Relaxed structures: Fm-3m CdO(100) on P-43m Cu3NbS4(100)

5 cells of CdO(100) on 2 of Cu3NbS4(100), with [031] along [011]; the film is strained by +3.5% and +3.5% in the plane and −3.0% along its normal. The learned potential PET-MAD placed the film on the substrate, for up to three pairs of terminations. DFT then relaxed up to 6 Å on each side of the interface, with the rest of the substrate held and the rest of the film rigid, and the same atoms of each slab alone.

The interface (50 Cd, 24 Cu, 8 Nb, 50 O and 32 S atoms), relaxed in r2SCAN+rVV10:
164
Lattice="5.4478 5.4478 0 -5.4478 5.4478 0 0 0 57.6" pbc="T T F"
Cu 2.723 2.729 7.068
S 1.376 1.378 8.228
S -1.334 4.114 8.231
S 1.337 6.786 8.229
S -1.372 9.522 8.227
Nb -2.721 2.725 9.412
Nb 2.727 2.726 9.596
Cu 0 2.785 9.56
Cu -2.665 5.447 9.558
Cu 2.659 5.452 9.56
Cu 0.005 8.108 9.562
S 4.041 6.854 10.812
S 1.407 9.488 10.813
S 1.392 4.055 10.916
S -1.394 6.839 10.918
Cu -2.723 2.725 12.209
Cu 2.723 2.725 12.282
S 1.389 1.389 13.634
S -1.389 4.059 13.634
S 4.058 4.059 13.634
S 1.389 6.837 13.634
Nb -2.724 2.724 14.969
Cu 0 2.724 14.969
Nb 2.724 2.724 14.969
Cu -2.724 5.448 14.969
Cu 2.724 5.448 14.969
Cu 0 8.172 14.969
S -1.389 1.389 16.303
S -4.059 4.059 16.303
S 1.389 4.059 16.303
S -1.389 6.837 16.303
Cu -2.724 2.724 17.692
Cu 2.724 2.724 17.692
S 1.389 1.389 19.082
S -1.389 4.059 19.082
S 4.058 4.059 19.082
S 1.389 6.837 19.082
Nb -2.724 2.724 20.416
Cu 0 2.724 20.416
Nb 2.724 2.724 20.416
Cu -2.724 5.448 20.416
Cu 2.724 5.448 20.416
Cu 0 8.172 20.416
S -1.389 1.389 21.751
S -4.059 4.059 21.751
S 1.389 4.059 21.751
S -1.389 6.837 21.751
Cu -2.703 2.723 23.101
Cu 2.704 2.736 23.179
S 1.374 6.851 24.444
S -1.326 4.018 24.472
S 3.973 4.104 24.554
S -4.031 6.852 24.576
Cu -0.013 8.197 25.722
Nb -2.745 2.745 25.78
Cu -2.584 5.468 25.767
Cu -0.006 2.719 25.894
Cu 2.579 5.452 25.869
Nb -2.712 8.172 25.966
S -4.082 4.149 27.024
S -1.246 6.813 27.103
S 1.329 4.045 27.232
S 3.937 6.843 27.221
Cu 2.578 8.144 28.442
Cd 2.091 3.004 29.977
Cd -4.458 5.308 30.039
Cd 3.211 6.095 30.048
Cd -0.19 7.385 30.012
O -1.241 9.511 30.032
O -0.018 2 30.053
Cd -1.038 4.21 30.06
O 0.984 5.336 30.089
O -2.279 6.224 30.08
O 1.878 8.615 30.076
Cd -0.089 1.965 32.308
O 2.092 3.058 32.294
O -1.205 4.112 32.306
O -4.481 5.21 32.313
Cd 1.011 5.238 32.324
Cd -2.289 6.306 32.319
O 3.188 6.338 32.281
O -0.095 7.406 32.315
Cd 2.087 8.482 32.31
Cd -1.17 9.542 32.311
O -0.095 1.952 34.571
Cd 2.084 3.042 34.571
Cd -1.184 4.131 34.571
Cd -4.453 5.221 34.571
O 0.995 5.221 34.571
O -2.274 6.311 34.571
Cd 3.174 6.311 34.571
Cd -0.095 7.4 34.571
O 2.084 8.49 34.571
O -1.184 9.579 34.571
Cd -0.095 1.952 36.854
O 2.084 3.042 36.854
O -1.184 4.131 36.854
O -4.453 5.221 36.854
Cd 0.995 5.221 36.854
Cd -2.274 6.311 36.854
O 3.174 6.311 36.854
O -0.095 7.4 36.854
Cd 2.084 8.49 36.854
Cd -1.184 9.579 36.854
O -0.095 1.952 39.137
Cd 2.084 3.042 39.137
Cd -1.184 4.131 39.137
Cd -4.453 5.221 39.137
O 0.995 5.221 39.137
O -2.274 6.311 39.137
Cd 3.174 6.311 39.137
Cd -0.095 7.4 39.137
O 2.084 8.49 39.137
O -1.184 9.579 39.137
Cd -0.095 1.952 41.421
O 2.084 3.042 41.421
O -1.184 4.131 41.421
O -4.453 5.221 41.421
Cd 0.995 5.221 41.421
Cd -2.274 6.311 41.421
O 3.174 6.311 41.421
O -0.095 7.4 41.421
Cd 2.084 8.49 41.421
Cd -1.184 9.579 41.421
O -0.095 1.952 43.704
Cd 2.084 3.042 43.704
Cd -1.184 4.131 43.704
Cd -4.453 5.221 43.704
O 0.995 5.221 43.704
O -2.274 6.311 43.704
Cd 3.174 6.311 43.704
Cd -0.095 7.4 43.704
O 2.084 8.49 43.704
O -1.184 9.579 43.704
Cd -0.095 1.952 45.987
O 2.084 3.042 45.987
O -1.184 4.131 45.987
O -4.453 5.221 45.987
Cd 0.995 5.221 45.987
Cd -2.274 6.311 45.987
O 3.174 6.311 45.987
O -0.095 7.4 45.987
Cd 2.084 8.49 45.987
Cd -1.184 9.579 45.987
O -0.097 1.951 48.249
O 0.992 5.22 48.249
O -2.276 6.309 48.249
O 2.082 8.489 48.249
O -1.187 9.578 48.249
Cd 2.085 3.042 48.256
Cd -1.184 4.132 48.256
Cd -4.452 5.221 48.256
Cd 3.174 6.311 48.256
Cd -0.094 7.401 48.256
Cd -0.093 1.955 50.509
O 2.083 3.041 50.532
O -1.186 4.13 50.532
O -4.455 5.22 50.532
Cd 0.997 5.224 50.509
Cd -2.272 6.313 50.509
O 3.172 6.309 50.532
O -0.096 7.399 50.532
Cd 2.086 8.492 50.509
Cd -1.182 9.582 50.509

The strained slab of Fm-3m CdO(100) alone (50 Cd and 50 O atoms), relaxed in r2SCAN+rVV10:
100
Lattice="5.4478 5.4478 0 -5.4478 5.4478 0 0 0 33.6" pbc="T T F"
O -0.096 1.959 6.547
O 0.994 5.228 6.547
O -2.275 6.317 6.547
O 2.083 8.496 6.547
O -1.185 9.586 6.547
Cd 2.085 3.051 6.57
Cd -1.184 4.141 6.57
Cd -4.452 5.23 6.57
Cd 3.175 6.32 6.57
Cd -0.094 7.409 6.57
Cd -0.095 1.96 8.822
O 2.083 3.049 8.832
O -1.186 4.138 8.832
O -4.454 5.228 8.832
Cd 0.995 5.228 8.822
Cd -2.274 6.318 8.822
O 3.172 6.318 8.832
O -0.096 7.407 8.832
Cd 2.084 8.497 8.822
Cd -1.184 9.587 8.822
O -0.094 1.96 11.092
Cd 2.085 3.05 11.092
Cd -1.184 4.139 11.092
Cd -4.452 5.229 11.092
O 0.995 5.229 11.092
O -2.273 6.318 11.092
Cd 3.174 6.318 11.092
Cd -0.094 7.408 11.092
O 2.085 8.497 11.092
O -1.184 9.587 11.092
Cd -0.094 1.96 13.375
O 2.085 3.05 13.375
O -1.184 4.139 13.375
O -4.452 5.229 13.375
Cd 0.995 5.229 13.375
Cd -2.273 6.318 13.375
O 3.174 6.318 13.375
O -0.094 7.408 13.375
Cd 2.085 8.497 13.375
Cd -1.184 9.587 13.375
O -0.094 1.96 15.658
Cd 2.085 3.05 15.658
Cd -1.184 4.139 15.658
Cd -4.452 5.229 15.658
O 0.995 5.229 15.658
O -2.273 6.318 15.658
Cd 3.174 6.318 15.658
Cd -0.094 7.408 15.658
O 2.085 8.497 15.658
O -1.184 9.587 15.658
Cd -0.094 1.96 17.941
O 2.085 3.05 17.941
O -1.184 4.139 17.941
O -4.452 5.229 17.941
Cd 0.995 5.229 17.941
Cd -2.273 6.318 17.941
O 3.174 6.318 17.941
O -0.094 7.408 17.941
Cd 2.085 8.497 17.941
Cd -1.184 9.587 17.941
O -0.094 1.96 20.225
Cd 2.085 3.05 20.225
Cd -1.184 4.139 20.225
Cd -4.452 5.229 20.225
O 0.995 5.229 20.225
O -2.273 6.318 20.225
Cd 3.174 6.318 20.225
Cd -0.094 7.408 20.225
O 2.085 8.497 20.225
O -1.184 9.587 20.225
Cd -0.094 1.96 22.508
O 2.085 3.05 22.508
O -1.184 4.139 22.508
O -4.452 5.229 22.508
Cd 0.995 5.229 22.508
Cd -2.273 6.318 22.508
O 3.174 6.318 22.508
O -0.094 7.408 22.508
Cd 2.085 8.497 22.508
Cd -1.184 9.587 22.508
O -0.097 1.959 24.77
Cd 2.085 3.05 24.777
Cd -1.183 4.14 24.777
Cd -4.452 5.229 24.777
O 0.993 5.228 24.77
O -2.276 6.317 24.77
Cd 3.175 6.319 24.777
Cd -0.094 7.408 24.777
O 2.082 8.496 24.77
O -1.186 9.586 24.77
Cd -0.092 1.963 27.03
Cd 0.997 5.232 27.03
Cd -2.271 6.321 27.03
Cd 2.087 8.5 27.03
Cd -1.182 9.59 27.03
O 2.083 3.048 27.053
O -1.186 4.138 27.053
O -4.454 5.227 27.053
O 3.173 6.317 27.053
O -0.096 7.406 27.053
